Relaxed crystal structures

Zn3AlRhO6 (R3m), relaxed in r2SCAN:
{"group": "R3m", "cell": {"a": 3.183, "c": 40.915}, "sites": [["Zn", "3a", 0, 0, 0], ["Zn", "3a", 0, 0, 0.1264], ["Zn", "3a", 0, 0, 0.5244], ["Rh", "3a", 0, 0, 0.2622], ["Al", "3a", 0, 0, 0.3965], ["O", "3a", 0, 0, 0.0631], ["O", "3a", 0, 0, 0.1744], ["O", "3a", 0, 0, 0.3501], ["O", "3a", 0, 0, 0.4429], ["O", "3a", 0, 0, 0.5722], ["O", "3a", 0, 0, 0.9522]]}

Zn3Al2O6 (R3m), relaxed in r2SCAN:
{"group": "R3m", "cell": {"a": 3.1, "c": 41.397}, "sites": [["Zn", "3a", 0, 0, 0], ["Zn", "3a", 0, 0, 0.1288], ["Zn", "3a", 0, 0, 0.5275], ["Al", "3a", 0, 0, 0.2638], ["Al", "3a", 0, 0, 0.3977], ["O", "3a", 0, 0, 0.0642], ["O", "3a", 0, 0, 0.1761], ["O", "3a", 0, 0, 0.3513], ["O", "3a", 0, 0, 0.4439], ["O", "3a", 0, 0, 0.575], ["O", "3a", 0, 0, 0.9523]]}
